Relaxed surfaces of BaIrO2 (Cmcm)

Miller indices refer to the conventional cell with roughly a = 5.7 Å, b = 9.6 Å, c = 5.2 Å. A slab's termination, or an adsorbate's site, needn't be the most stable one. Unless it was free, the lattice is the bulk crystal's, which may come from another functional.

A (110) slab (8 Ba, 8 Ir and 16 O atoms), relaxed in RPBE with the first 12 atoms held:
32
Lattice="5.2866 0 0 0 11.1844 0 0 0 24.1876" pbc="T T F"
O 1.322 4.423 10.285
O 1.322 10.015 10.285
O 3.965 2.94 11.184
O 3.965 8.532 11.184
Ba 3.965 0.172 11.331
Ba 3.965 5.764 11.331
Ba 1.322 3.245 12.857
Ba 1.322 8.838 12.857
O 1.322 0.478 13.004
O 1.322 6.07 13.004
O 3.965 4.587 13.902
O 3.965 10.179 13.902
O 1.322 3.085 8.045
O 1.322 8.677 8.045
Ba 1.322 0.373 8.155
Ba 1.322 5.965 8.155
O 3.965 1.564 8.916
O 3.965 7.156 8.916
Ir 0 2.985 9.598
Ir 2.643 2.985 9.598
Ir 0 8.577 9.598
Ir 2.643 8.577 9.598
Ir 0 0.433 14.59
Ir 2.643 0.433 14.59
Ir 0 6.025 14.59
Ir 2.643 6.025 14.59
O 1.322 1.854 15.271
O 1.322 7.446 15.271
Ba 3.965 3.045 16.032
Ba 3.965 8.637 16.032
O 3.965 0.333 16.142
O 3.965 5.925 16.142

A (110) slab with O2H added as an adsorbate (16 Ba, 1 H, 16 Ir and 34 O atoms), relaxed in RPBE with the first 32 atoms held:
67
Lattice="10.5732 0 0 0 11.1844 0 0 0 24.1876" pbc="T T F"
O 1.322 3.085 6.795
O 6.608 3.085 6.795
O 1.322 8.677 6.795
O 6.608 8.677 6.795
Ba 1.322 0.373 6.905
Ba 6.608 0.373 6.905
Ba 1.322 5.965 6.905
Ba 6.608 5.965 6.905
O 3.965 1.564 7.666
O 9.252 1.564 7.666
O 3.965 7.156 7.666
O 9.252 7.156 7.666
Ir 0 2.985 8.348
Ir 2.643 2.985 8.348
Ir 5.286 2.985 8.348
Ir 7.93 2.985 8.348
Ir 0 8.577 8.348
Ir 2.643 8.577 8.348
Ir 5.286 8.577 8.348
Ir 7.93 8.577 8.348
O 1.322 4.423 9.035
O 6.608 4.423 9.035
O 1.322 10.015 9.035
O 6.608 10.015 9.035
O 3.965 2.94 9.934
O 9.252 2.94 9.934
O 3.965 8.532 9.934
O 9.252 8.532 9.934
Ba 3.965 0.172 10.081
Ba 9.252 0.172 10.081
Ba 3.965 5.764 10.081
Ba 9.252 5.764 10.081
Ba 1.194 3.183 11.489
Ba 1.44 8.775 11.492
Ba 6.715 8.783 11.52
Ba 6.54 3.195 11.602
O 1.019 0.388 11.698
O 6.31 0.432 11.775
O 1.661 6.025 11.752
O 6.973 6.02 11.784
O 3.67 10.115 12.645
O 4.337 4.587 12.694
O 9.637 4.592 12.74
O 8.91 10.148 12.676
Ir 2.352 0.373 13.268
Ir 4.986 0.371 13.325
Ir 10.273 0.382 13.27
Ir 2.99 6.004 13.309
Ir 5.63 6.033 13.349
Ir 0.346 6.058 13.34
Ir 7.623 0.411 13.368
Ir 8.285 5.991 13.353
O 1.036 1.789 13.842
O 6.27 1.769 13.989
O 6.968 7.423 13.987
O 1.693 7.453 13.953
O 3.633 0.306 14.835
O 8.989 0.38 14.824
Ba 3.877 8.657 14.819
Ba 9.177 8.673 14.812
O 4.303 5.967 14.863
O 9.613 6 14.89
Ba 3.963 3.128 14.988
Ba 9.971 3.245 15.246
H 1.568 1.387 16.247
O 1.725 3.33 16.412
O 1.264 2.004 16.948

A (110) slab with O2H added as an adsorbate (16 Ba, 1 H, 16 Ir and 34 O atoms), relaxed in RPBE with the first 32 atoms held:
67
Lattice="10.5732 0 0 0 11.1844 0 0 0 24.1876" pbc="T T F"
O 1.322 3.085 6.795
O 6.608 3.085 6.795
O 1.322 8.677 6.795
O 6.608 8.677 6.795
Ba 1.322 0.373 6.905
Ba 6.608 0.373 6.905
Ba 1.322 5.965 6.905
Ba 6.608 5.965 6.905
O 3.965 1.564 7.666
O 9.252 1.564 7.666
O 3.965 7.156 7.666
O 9.252 7.156 7.666
Ir 0 2.985 8.348
Ir 2.643 2.985 8.348
Ir 5.286 2.985 8.348
Ir 7.93 2.985 8.348
Ir 0 8.577 8.348
Ir 2.643 8.577 8.348
Ir 5.286 8.577 8.348
Ir 7.93 8.577 8.348
O 1.322 4.423 9.035
O 6.608 4.423 9.035
O 1.322 10.015 9.035
O 6.608 10.015 9.035
O 3.965 2.94 9.934
O 9.252 2.94 9.934
O 3.965 8.532 9.934
O 9.252 8.532 9.934
Ba 3.965 0.172 10.081
Ba 9.252 0.172 10.081
Ba 3.965 5.764 10.081
Ba 9.252 5.764 10.081
Ba 1.417 3.182 11.477
Ba 1.193 8.778 11.494
Ba 6.486 8.786 11.522
Ba 6.698 3.197 11.614
O 1.552 0.394 11.687
O 6.818 0.434 11.766
O 0.972 6.031 11.76
O 6.239 6.016 11.784
O 9.476 10.114 12.629
O 3.567 4.58 12.728
O 8.881 4.596 12.717
O 4.223 10.142 12.67
Ir 0.215 0.376 13.256
Ir 2.864 0.378 13.265
Ir 8.151 0.365 13.313
Ir 2.289 6.05 13.346
Ir 4.923 5.985 13.348
Ir 10.22 6.016 13.323
Ir 5.513 0.41 13.362
Ir 7.58 6.038 13.354
O 1.531 1.79 13.841
O 6.871 1.754 13.985
O 6.229 7.424 13.981
O 0.954 7.46 13.972
O 9.499 0.295 14.815
O 4.148 0.364 14.832
Ba 3.997 8.66 14.807
Ba 9.31 8.682 14.813
O 3.599 5.975 14.891
O 8.902 5.996 14.864
Ba 9.416 3.084 15.062
Ba 3.372 3.17 15.101
O 1.083 3.357 16.332
H 0.674 5.25 16.407
O 0.441 4.521 17.017

A (110) slab with O2H added as an adsorbate (16 Ba, 1 H, 16 Ir and 34 O atoms), relaxed in RPBE with the first 32 atoms held:
67
Lattice="10.5732 0 0 0 11.1844 0 0 0 24.1876" pbc="T T F"
O 1.322 3.085 6.795
O 6.608 3.085 6.795
O 1.322 8.677 6.795
O 6.608 8.677 6.795
Ba 1.322 0.373 6.905
Ba 6.608 0.373 6.905
Ba 1.322 5.965 6.905
Ba 6.608 5.965 6.905
O 3.965 1.564 7.666
O 9.252 1.564 7.666
O 3.965 7.156 7.666
O 9.252 7.156 7.666
Ir 0 2.985 8.348
Ir 2.643 2.985 8.348
Ir 5.286 2.985 8.348
Ir 7.93 2.985 8.348
Ir 0 8.577 8.348
Ir 2.643 8.577 8.348
Ir 5.286 8.577 8.348
Ir 7.93 8.577 8.348
O 1.322 4.423 9.035
O 6.608 4.423 9.035
O 1.322 10.015 9.035
O 6.608 10.015 9.035
O 3.965 2.94 9.934
O 9.252 2.94 9.934
O 3.965 8.532 9.934
O 9.252 8.532 9.934
Ba 3.965 0.172 10.081
Ba 9.252 0.172 10.081
Ba 3.965 5.764 10.081
Ba 9.252 5.764 10.081
Ba 1.193 3.187 11.498
Ba 6.488 3.192 11.515
Ba 1.449 8.779 11.498
Ba 6.651 8.786 11.587
O 1.546 6.002 11.707
O 0.967 0.437 11.751
O 6.262 0.432 11.782
O 6.814 6.023 11.752
O 9.48 4.508 12.622
O 4.215 4.567 12.673
O 8.874 10.148 12.702
O 3.584 10.213 12.709
Ir 4.935 0.418 13.339
Ir 10.222 0.387 13.318
Ir 2.295 0.475 13.328
Ir 8.148 5.938 13.297
Ir 0.207 5.965 13.269
Ir 2.856 5.98 13.286
Ir 7.589 0.42 13.361
Ir 5.512 6.008 13.355
O 1.508 7.381 13.884
O 0.93 1.848 13.958
O 6.265 1.833 13.99
O 6.887 7.355 13.975
Ba 4.035 3.091 14.822
Ba 9.29 3.055 14.804
O 9.482 5.857 14.822
O 4.159 5.96 14.831
O 8.92 0.336 14.873
O 3.602 0.42 14.864
Ba 9.273 8.602 14.902
Ba 3.371 8.735 15.231
O 0.927 9.541 16.389
H 1.026 10.482 16.612
O 1.936 8.89 17.292

A (110) slab with CO added as an adsorbate (16 Ba, 1 C, 16 Ir and 33 O atoms), relaxed in RPBE with the first 32 atoms held:
66
Lattice="10.5732 0 0 0 11.1844 0 0 0 24.1876" pbc="T T F"
O 1.322 3.085 6.795
O 6.608 3.085 6.795
O 1.322 8.677 6.795
O 6.608 8.677 6.795
Ba 1.322 0.373 6.905
Ba 6.608 0.373 6.905
Ba 1.322 5.965 6.905
Ba 6.608 5.965 6.905
O 3.965 1.564 7.666
O 9.252 1.564 7.666
O 3.965 7.156 7.666
O 9.252 7.156 7.666
Ir 0 2.985 8.348
Ir 2.643 2.985 8.348
Ir 5.286 2.985 8.348
Ir 7.93 2.985 8.348
Ir 0 8.577 8.348
Ir 2.643 8.577 8.348
Ir 5.286 8.577 8.348
Ir 7.93 8.577 8.348
O 1.322 4.423 9.035
O 6.608 4.423 9.035
O 1.322 10.015 9.035
O 6.608 10.015 9.035
O 3.965 2.94 9.934
O 9.252 2.94 9.934
O 3.965 8.532 9.934
O 9.252 8.532 9.934
Ba 3.965 0.172 10.081
Ba 9.252 0.172 10.081
Ba 3.965 5.764 10.081
Ba 9.252 5.764 10.081
Ba 1.466 3.201 11.529
Ba 6.735 3.221 11.506
Ba 1.276 8.751 11.463
Ba 6.527 8.765 11.492
O 1.143 6.01 11.731
O 6.428 6.051 11.749
O 1.662 0.42 11.833
O 6.92 0.432 11.755
O 3.766 4.575 12.664
O 9.023 4.552 12.661
O 9.665 10.149 12.713
O 4.256 10.165 12.761
Ir 5.544 0.547 13.304
Ir 8.304 0.478 13.266
Ir 2.462 6.029 13.321
Ir 5.107 6.002 13.318
Ir 7.748 6.023 13.338
Ir 10.387 5.961 13.295
Ir 2.942 0.343 13.538
Ir 0.337 0.361 13.527
O 6.957 1.875 13.93
O 1.098 7.404 13.929
O 6.422 7.432 13.985
O 1.645 2.002 14.086
C 1.627 10.664 14.732
Ba 9.2 3.097 14.833
Ba 9.488 8.629 14.847
Ba 3.89 3.148 14.859
O 3.778 5.948 14.872
O 9.08 5.918 14.864
Ba 4.193 8.628 14.887
O 4.374 0.425 14.989
O 9.469 0.356 14.965
O 1.607 10.018 15.77
